Relaxed structures: F-43m CuI(110) on F-43m SiC(110)

1 cell of CuI(110) on 2 of SiC(110), with [1-10] along [001]; the film is strained by +2.8% and +2.8% in the plane and −2.2% along its normal. The learned potential PET-MAD placed the film on the substrate, for up to three pairs of terminations. DFT then relaxed up to 6 Å on each side of the interface, with the rest of the substrate held and the rest of the film rigid, and the same atoms of each slab alone.

The strained slab of F-43m CuI(110) alone (9 Cu and 9 I atoms), relaxed in r2SCAN+rVV10:
18
Lattice="0 4.3503 0 -6.1523 0 0 0 0 30.24" pbc="T T F"
I -3.179 0.892 6.828
Cu -3.937 3.068 7.951
Cu -1.676 0.817 8.884
I -0.147 3.007 8.953
Cu -4.556 3.021 10.849
I -3.114 0.842 11.057
Cu -1.435 0.826 13.055
I -6.109 3.001 13.056
I -3.033 0.826 15.125
Cu -4.511 3.001 15.124
Cu -1.435 0.826 17.193
I -6.109 3.001 17.194
I -3.115 0.834 19.187
Cu -4.557 3.007 19.4
I -0.15 3.02 21.294
Cu -1.674 0.846 21.361
Cu -3.932 3.017 22.288
I -3.187 0.842 23.412
